Relaxed crystal structures

Zn2RhIr3S8 (P-43m), relaxed in r2SCAN:
{"group": "P-43m", "cell": {"a": 9.984}, "sites": [["Zn", "1a", 0, 0, 0], ["Zn", "3c", 0, 0.5, 0.5], ["Zn", "4e", 0.2496, 0.2496, 0.2496], ["Rh", "4e", 0.6244, 0.6244, 0.6244], ["Ir", "12i", 0.1254, 0.1254, 0.6247], ["S", "4e", 0.3869, 0.3869, 0.3869], ["S", "12i", 0.8885, 0.8885, 0.388], ["S", "4e", 0.8615, 0.8615, 0.8615], ["S", "12i", 0.3625, 0.3625, 0.8616]]}

Zn2Co3IrS8 (P-43m), relaxed in r2SCAN:
{"group": "P-43m", "cell": {"a": 9.693}, "sites": [["Zn", "1a", 0, 0, 0], ["Zn", "3c", 0, 0.5, 0.5], ["Zn", "4e", 0.2474, 0.2474, 0.2474], ["Ir", "4e", 0.6291, 0.6291, 0.6291], ["Co", "12i", 0.1222, 0.1222, 0.6262], ["S", "4e", 0.3862, 0.3862, 0.3862], ["S", "12i", 0.8899, 0.8899, 0.391], ["S", "4e", 0.8614, 0.8614, 0.8614], ["S", "12i", 0.3561, 0.3561, 0.8698]]}

Zn2Co3MoS8 (P-43m), relaxed in r2SCAN:
{"group": "P-43m", "cell": {"a": 9.674}, "sites": [["Zn", "1a", 0, 0, 0], ["Zn", "3c", 0, 0.5, 0.5], ["Zn", "4e", 0.2299, 0.2299, 0.2299], ["Mo", "4e", 0.6046, 0.6046, 0.6046], ["Co", "12i", 0.1255, 0.1255, 0.6241], ["S", "4e", 0.3668, 0.3668, 0.3668], ["S", "12i", 0.893, 0.893, 0.3894], ["S", "4e", 0.859, 0.859, 0.859], ["S", "12i", 0.3613, 0.3613, 0.8634]]}

Zn2Co3AlS8 (P-43m), relaxed in r2SCAN:
{"group": "P-43m", "cell": {"a": 9.685}, "sites": [["Zn", "1a", 0, 0, 0], ["Zn", "3c", 0, 0.5, 0.5], ["Zn", "4e", 0.2438, 0.2438, 0.2438], ["Al", "4e", 0.6278, 0.6278, 0.6278], ["Co", "12i", 0.1231, 0.1231, 0.6256], ["S", "4e", 0.381, 0.381, 0.381], ["S", "12i", 0.8914, 0.8914, 0.3899], ["S", "4e", 0.8609, 0.8609, 0.8609], ["S", "12i", 0.3583, 0.3583, 0.871]]}

Zn2Co3ReAsS7 (P-43m), relaxed in r2SCAN:
{"group": "P-43m", "cell": {"a": 9.698}, "sites": [["Zn", "1a", 0, 0, 0], ["Zn", "3c", 0, 0.5, 0.5], ["Zn", "4e", 0.2215, 0.2215, 0.2215], ["Re", "4e", 0.6047, 0.6047, 0.6047], ["Co", "12i", 0.1261, 0.1261, 0.6233], ["As", "4e", 0.3607, 0.3607, 0.3607], ["S", "12i", 0.8947, 0.8947, 0.3888], ["S", "4e", 0.8582, 0.8582, 0.8582], ["S", "12i", 0.3621, 0.3621, 0.8596]]}

MgZn7Co16S32 (P-43m), relaxed in r2SCAN:
{"group": "P-43m", "cell": {"a": 9.604}, "sites": [["Mg", "1a", 0, 0, 0], ["Zn", "3c", 0, 0.5, 0.5], ["Zn", "4e", 0.2499, 0.2499, 0.2499], ["Co", "4e", 0.6246, 0.6246, 0.6246], ["Co", "12i", 0.126, 0.126, 0.6237], ["S", "4e", 0.3897, 0.3897, 0.3897], ["S", "12i", 0.89, 0.89, 0.389], ["S", "4e", 0.8566, 0.8566, 0.8566], ["S", "12i", 0.3613, 0.3613, 0.8596]]}

Zn2Co3IrS8 (P4332), relaxed in r2SCAN:
{"group": "P4_332", "cell": {"a": 9.687}, "sites": [["Zn", "8c", 1.001, 1.001, 1.001], ["Ir", "4b", 0.625, 0.625, 0.625], ["Co", "12d", 0.125, 0.3795, 0.8705], ["S", "8c", 0.3877, 0.3877, 0.3877], ["S", "24e", 0.1049, 0.1173, 0.3914]]}

Zn2Co3IrS8 (R-3m), relaxed in r2SCAN:
{"group": "R-3m", "cell": {"a": 6.809, "c": 17.008}, "sites": [["Zn", "6c", 0, 0, 0.3739], ["Ir", "3a", 0, 0, 0], ["Co", "9d", 0.5, 0, 0.5], ["S", "6c", 0, 0, 0.2353], ["S", "18h", 0.1497, 0.8503, 0.0914]]}
